Relaxed structures from a DFT study of an adlayer of dmap on Al/Ni-terminated NiAl(110)

They can include metastable forms and reference structures, such as a clean host or a free molecule. Learned potentials proposed many of the starting structures, and made any amorphous part.

A slab (Al32C25H60N5Ni32O5), relaxed in rev-vdW-DF2 with the first 32 atoms held:
159
Lattice="9.9787 0 0 -3.3262 9.408 0 0 0 27.5" pbc="T T F"
Ni 0 0 6
Al 2.495 0 6
Ni 4.989 0 6
Al 7.484 0 6
Al -0.832 2.352 6
Ni 1.663 2.352 6
Al 4.158 2.352 6
Ni 6.652 2.352 6
Ni -1.663 4.704 6
Al 0.832 4.704 6
Ni 3.326 4.704 6
Al 5.821 4.704 6
Al -2.495 7.056 6
Ni 0 7.056 6
Al 2.495 7.056 6
Ni 4.989 7.056 6
Al 0.832 1.176 8.037
Ni 3.326 1.176 8.037
Al 5.821 1.176 8.037
Ni 8.316 1.176 8.037
Ni 0 3.528 8.037
Al 2.495 3.528 8.037
Ni 4.989 3.528 8.037
Al 7.484 3.528 8.037
Al -0.832 5.88 8.037
Ni 1.663 5.88 8.037
Al 4.158 5.88 8.037
Ni 6.653 5.88 8.037
Ni -1.663 8.232 8.037
Al 0.832 8.232 8.037
Ni 3.326 8.232 8.037
Al 5.821 8.232 8.037
Ni 1.71 2.407 10.047
Al 9.139 2.354 10.005
Ni 8.293 4.677 10.03
Ni -0.029 7.04 10.002
Ni 4.977 7.021 9.989
Al 2.5 7.052 10.026
Al -0.852 9.397 10.043
Ni 6.634 9.388 10.015
Ni 5.037 0.047 10.085
Al 7.474 0.002 10.073
Al 4.194 2.394 10.058
Ni 6.663 2.353 10.068
Al 0.848 4.712 10.088
Ni 3.338 4.713 10.1
Al 5.814 4.686 10.057
Al 7.474 7.058 10.075
Ni 3.375 1.218 11.877
Ni -0.099 3.497 11.924
Al 0.789 1.234 11.98
Ni 8.284 1.274 11.956
Ni 5.057 3.541 12.036
Al -0.888 5.844 12.039
Ni 1.976 5.778 11.982
Ni 6.569 5.815 11.965
Ni 3.355 8.122 11.96
Al 0.841 8.218 11.965
Al 5.751 8.187 12.019
Ni -1.772 8.321 12.05
Al 5.843 1.132 12.544
Al 2.53 3.463 12.623
Al 7.491 3.65 12.899
Al 4.321 5.793 13.126
O 0.426 6.755 13.106
O 5.556 0.283 14.127
H 3.525 0.103 14.185
N -1.63 8.421 14.189
H 0.004 0.249 14.29
H 2.058 1.081 14.304
O 2.081 3.163 14.321
C 0.329 6.957 14.548
H 6.326 7.897 14.453
H 4.686 9.248 14.514
C 2.522 0.142 14.618
O 7.696 4.172 14.605
H -1.728 6.336 14.592
H 0.94 7.844 14.737
C -2.964 8.709 14.711
H 8.316 1.66 14.783
H 4.723 3.366 14.862
O 4.092 5.842 14.89
C -1.12 7.212 14.869
H 4.176 1.705 14.995
H 0.417 4.854 14.962
H 1.98 5.717 15.001
H -0.257 2.662 15.111
H 3.839 7.872 15.21
C 0.917 5.784 15.258
C 6.175 0.339 15.426
C 4.1 8.921 15.376
C 8.783 2.291 15.546
C 4.138 2.672 15.488
H 6.592 5.929 15.498
H 6.407 1.393 15.64
C 2.717 3.175 15.601
H 2.617 0.133 15.719
C 7.899 3.481 15.833
H -2.928 8.815 15.81
H 2.751 4.219 15.932
H -1.213 7.359 15.966
H 1.213 1.698 16.054
H 6.91 3.16 16.219
C 4.614 5.67 16.218
H 0.827 5.933 16.344
C 5.984 6.272 16.34
H 1.639 8.191 16.297
H 4.688 9.017 16.299
H 8.993 1.696 16.447
H 4.726 4.595 16.413
H 5.928 7.359 16.367
H 4.62 2.577 16.47
C 1.917 9.227 16.537
H 4.319 0.414 16.602
C 1.817 2.411 16.615
H -0.334 4.316 16.762
C -1.412 4.338 16.938
H -1.718 5.397 16.876
H 1.095 3.132 17.049
H 3.438 7.27 17.164
H 2.736 5.646 17.316
H 6.447 5.936 17.269
C 3.679 6.212 17.334
H 1.122 0.017 17.594
H 7.185 1.389 17.723
N 2.459 1.653 17.695
N 2.546 9.147 17.862
H 6.256 3.88 18.153
C 1.471 0.771 18.316
H 3.687 3.273 18.284
N 8.371 3.796 18.288
C 6.381 1.002 18.361
H 5.598 1.78 18.447
H 5.812 7.493 18.462
H 1.306 7.556 18.466
H 0.581 1.326 18.69
C 3.016 2.52 18.721
N 4.274 6.032 18.678
H 0.413 4.068 18.81
C 1.586 8.572 18.792
C 7.065 4.104 18.858
H 0.656 9.17 18.866
H 6.978 5.175 19.139
H 1.925 0.242 19.168
C -0.588 4.309 19.189
C 5.045 7.173 19.174
H 2.217 3.049 19.281
H 2.536 5.021 19.316
H -0.654 5.417 19.315
H 6.811 0.849 19.364
H 4.401 8.049 19.393
H 3.59 1.928 19.451
C 3.329 5.652 19.723
H 6.906 3.505 19.769
H 2.033 8.502 19.795
H 5.553 6.88 20.108
H -0.701 3.851 20.185
H 2.846 6.526 20.207
H 3.849 5.086 20.517

A slab (Al32C25H60N5Ni32O5), relaxed in rev-vdW-DF2 with the first 32 atoms held:
159
Lattice="9.9787 0 0 -3.3262 9.408 0 0 0 27.5" pbc="T T F"
Ni 0 0 6
Al 2.495 0 6
Ni 4.989 0 6
Al 7.484 0 6
Al -0.832 2.352 6
Ni 1.663 2.352 6
Al 4.158 2.352 6
Ni 6.652 2.352 6
Ni -1.663 4.704 6
Al 0.832 4.704 6
Ni 3.326 4.704 6
Al 5.821 4.704 6
Al -2.495 7.056 6
Ni 0 7.056 6
Al 2.495 7.056 6
Ni 4.989 7.056 6
Al 0.832 1.176 8.037
Ni 3.326 1.176 8.037
Al 5.821 1.176 8.037
Ni 8.316 1.176 8.037
Ni 0 3.528 8.037
Al 2.495 3.528 8.037
Ni 4.989 3.528 8.037
Al 7.484 3.528 8.037
Al -0.832 5.88 8.037
Ni 1.663 5.88 8.037
Al 4.158 5.88 8.037
Ni 6.653 5.88 8.037
Ni -1.663 8.232 8.037
Al 0.832 8.232 8.037
Ni 3.326 8.232 8.037
Al 5.821 8.232 8.037
Al 4.15 2.347 10.023
Al 9.152 2.317 10.032
Al 5.813 4.689 9.993
Al -2.476 7.043 10.037
Ni 5.007 7.04 9.993
Al 2.518 7.087 10.017
Ni -3.309 9.389 9.992
Al -0.829 9.402 10
Al 4.175 9.404 10.012
Ni 4.996 0.018 10.108
Ni 6.654 2.347 10.065
Ni 1.655 2.352 10.052
Ni -1.65 4.669 10.119
Al 0.844 4.686 10.111
Ni 3.325 4.741 10.113
Ni 0.021 7.038 10.104
Ni 8.373 1.089 11.938
Ni 3.182 1.188 11.885
Ni 4.98 3.55 11.891
Ni 6.566 5.812 11.865
Ni 1.788 6.076 11.943
Ni 3.44 8.215 11.909
Ni -1.581 8.277 11.899
Ni -0.011 3.248 11.989
Al -0.81 5.859 12.141
Al 5.891 8.186 12.096
Al 5.796 1.153 12.194
Al 2.524 3.525 12.154
Al 7.512 3.463 12.248
Al 0.919 8.34 12.3
Al 4.207 5.966 12.687
Al 0.858 0.922 12.899
O 1.431 4.194 13.468
O 5.032 0.195 13.704
O -0.981 6.094 13.865
H 5.313 2.702 14.153
H 6.97 5.949 14.221
N 7.325 3.337 14.342
H 7.218 1.216 14.393
H 2.939 2.267 14.415
H 5.541 4.447 14.368
H 8.846 1.919 14.455
O 4.13 5.742 14.462
O 1.144 0.678 14.65
C 5.909 3.468 14.67
C -2.033 5.776 14.739
H -0.274 7.984 14.706
C 7.817 2.036 14.805
H 1.401 7.432 14.835
H 0.656 3.027 14.946
C 1.471 3.755 14.863
H 3.556 0.779 15.049
H 3.572 3.835 14.995
H 3.648 8.158 15.046
C 4.447 0.143 15.068
C 2.789 3.087 15.127
H -0.871 4.049 15.129
H 5.47 9.258 15.075
C 8.055 4.326 15.158
C 0.667 8.134 15.245
H 5.629 6.768 15.417
H 0.39 5.514 15.492
C 4.625 6.38 15.638
H 2.131 5.561 15.711
H -1.995 7.703 15.687
H 5.774 3.368 15.755
C 1.251 4.923 15.829
C 0.533 0.813 15.926
H 7.769 2.002 15.905
C 3.723 7.532 15.946
H 5.54 1.72 16.016
H 0.172 1.845 16.026
C -1.958 6.651 15.977
C 5.989 9.315 16.039
H 2.815 2.68 16.142
H 6.338 0.18 16.168
C 5.364 0.666 16.195
H 7.696 4.193 16.194
H 2.725 7.181 16.202
H 0.507 7.9 16.305
H 6.291 8.312 16.321
H -1.022 6.475 16.518
H 7.203 6.425 16.669
H -0.971 9.37 16.729
H 8.617 0.27 16.805
H 3.928 4.658 16.751
H 4.089 8.107 16.795
H 5.686 4.879 16.875
C 4.713 5.414 16.872
C 1.532 0.582 17.096
H -0.331 3.054 17.101
N 1.18 4.543 17.261
H 1.977 1.55 17.404
N 4.779 0.551 17.55
H 4.062 2.535 17.542
C -0.055 3.915 17.715
H -0.914 4.619 17.737
H 2.332 6.186 17.931
H 0.553 6.469 17.956
H 5.873 7.629 18.021
C 1.358 5.719 18.106
H 2.334 8.103 18.059
C 4.65 1.857 18.17
N 4.498 6.011 18.2
N -2.367 9.311 18.265
H 5.644 2.333 18.354
H -0.736 7.999 18.447
H 9.318 1.231 18.536
C 2.223 9.114 18.452
H 6.572 0.114 18.643
H 0.098 3.561 18.745
C 5.612 6.804 18.689
H 3.4 4.326 18.845
H 6.529 6.184 18.84
C 0.155 0.768 19.107
H 4.139 1.768 19.142
C -1.352 8.656 19.073
C 4.219 4.973 19.186
H 1.318 5.416 19.165
H 5.112 4.341 19.388
H 1.705 9.052 19.422
H 0.758 1.585 19.569
H -0.673 9.378 19.582
H 5.342 7.236 19.666
H 9.685 0.178 19.921
H -1.838 8.046 19.851
H 3.923 5.446 20.136

A slab (Al32C25H60N5Ni32O5), relaxed in rev-vdW-DF2 with the first 32 atoms held:
159
Lattice="9.9787 0 0 -3.3262 9.408 0 0 0 27.5" pbc="T T F"
Ni 0 0 6
Al 2.495 0 6
Ni 4.989 0 6
Al 7.484 0 6
Al -0.832 2.352 6
Ni 1.663 2.352 6
Al 4.158 2.352 6
Ni 6.652 2.352 6
Ni -1.663 4.704 6
Al 0.832 4.704 6
Ni 3.326 4.704 6
Al 5.821 4.704 6
Al -2.495 7.056 6
Ni 0 7.056 6
Al 2.495 7.056 6
Ni 4.989 7.056 6
Al 0.832 1.176 8.037
Ni 3.326 1.176 8.037
Al 5.821 1.176 8.037
Ni 8.316 1.176 8.037
Ni 0 3.528 8.037
Al 2.495 3.528 8.037
Ni 4.989 3.528 8.037
Al 7.484 3.528 8.037
Al -0.832 5.88 8.037
Ni 1.663 5.88 8.037
Al 4.158 5.88 8.037
Ni 6.653 5.88 8.037
Ni -1.663 8.232 8.037
Al 0.832 8.232 8.037
Ni 3.326 8.232 8.037
Al 5.821 8.232 8.037
Ni 1.711 2.407 10.046
Al 9.14 2.355 10.007
Ni 8.294 4.677 10.031
Ni -0.028 7.04 10.003
Ni 4.978 7.021 9.989
Al 2.501 7.052 10.026
Al -0.851 9.398 10.044
Ni 6.635 9.388 10.015
Ni 5.038 0.047 10.083
Al 7.476 0.002 10.073
Al 4.195 2.395 10.059
Ni 6.664 2.353 10.068
Al 0.849 4.713 10.09
Ni 3.339 4.713 10.1
Al 5.815 4.686 10.059
Al 7.475 7.058 10.076
Ni 3.378 1.22 11.879
Ni -0.095 3.498 11.926
Al 0.792 1.235 11.98
Ni 8.286 1.273 11.957
Ni 5.059 3.541 12.039
Al -0.884 5.846 12.042
Ni 1.981 5.778 11.984
Ni 6.572 5.815 11.967
Ni 3.357 8.124 11.96
Al 0.844 8.219 11.964
Al 5.753 8.187 12.021
Ni -1.769 8.322 12.051
Al 5.846 1.132 12.552
Al 2.533 3.464 12.632
Al 7.496 3.65 12.9
Al 4.327 5.795 13.134
O 0.432 6.759 13.108
O 5.559 0.295 14.139
H 3.526 0.12 14.18
N -1.625 8.43 14.19
H 0.007 0.255 14.289
H 2.055 1.092 14.307
O 2.085 3.174 14.331
H 6.332 7.904 14.457
H 4.689 9.252 14.522
C 2.525 0.154 14.617
O 7.708 4.176 14.605
H -1.717 6.346 14.598
C 0.339 6.973 14.55
H 0.946 7.864 14.73
C -2.959 8.717 14.712
H 8.321 1.663 14.791
H 4.727 3.374 14.87
O 4.103 5.847 14.899
C -1.11 7.223 14.872
H 4.179 1.714 15.005
H 0.446 4.872 14.973
H 2.001 5.749 15.013
H -0.248 2.662 15.114
H 3.839 7.878 15.218
C 0.936 5.808 15.267
C 6.18 0.347 15.438
C 4.103 8.927 15.385
C 4.142 2.682 15.498
H 6.605 5.923 15.499
C 8.792 2.295 15.551
C 2.721 3.185 15.611
H 2.625 0.144 15.717
H 6.415 1.401 15.654
C 7.911 3.489 15.835
H -2.923 8.827 15.811
H 2.755 4.229 15.943
H -1.203 7.373 15.969
H 1.222 1.702 16.063
H 6.922 3.172 16.224
C 4.628 5.676 16.226
C 6 6.274 16.341
H 1.642 8.2 16.309
H 4.694 9.02 16.307
H 4.738 4.601 16.423
H 0.843 5.96 16.352
H 5.946 7.361 16.357
H 9.001 1.702 16.454
H 4.624 2.586 16.479
C 1.922 9.236 16.549
H 4.324 0.425 16.615
C 1.822 2.418 16.625
H -0.318 4.331 16.747
C -1.394 4.351 16.932
H -1.703 5.41 16.867
H 1.096 3.137 17.057
H 3.445 7.276 17.169
H 6.463 5.947 17.273
C 3.7 6.223 17.349
H 2.764 5.646 17.351
H 1.132 0.026 17.608
H 7.188 1.402 17.734
N 2.466 1.665 17.706
N 2.553 9.155 17.872
H 6.287 3.874 18.162
C 1.479 0.782 18.329
H 3.696 3.284 18.29
N 8.402 3.817 18.288
C 6.386 1.012 18.372
H 5.816 7.561 18.422
H 5.601 1.788 18.461
H 1.32 7.56 18.478
H 0.588 1.337 18.701
C 3.02 2.537 18.73
N 4.319 6.066 18.685
H 0.444 4.133 18.794
C 1.598 8.576 18.805
C 7.095 4.111 18.862
H 0.666 9.172 18.884
H 6.994 5.182 19.139
H 1.934 0.256 19.182
C -0.559 4.356 19.178
C 5.081 7.222 19.159
H 2.22 3.071 19.282
H -0.646 5.465 19.295
H 6.818 0.858 19.375
H 2.622 5.015 19.366
H 4.426 8.083 19.402
H 3.59 1.948 19.465
C 3.402 5.678 19.75
H 6.949 3.514 19.777
H 2.049 8.505 19.806
H 5.627 6.938 20.073
H -0.656 3.905 20.178
H 2.899 6.545 20.226
H 3.95 5.142 20.545
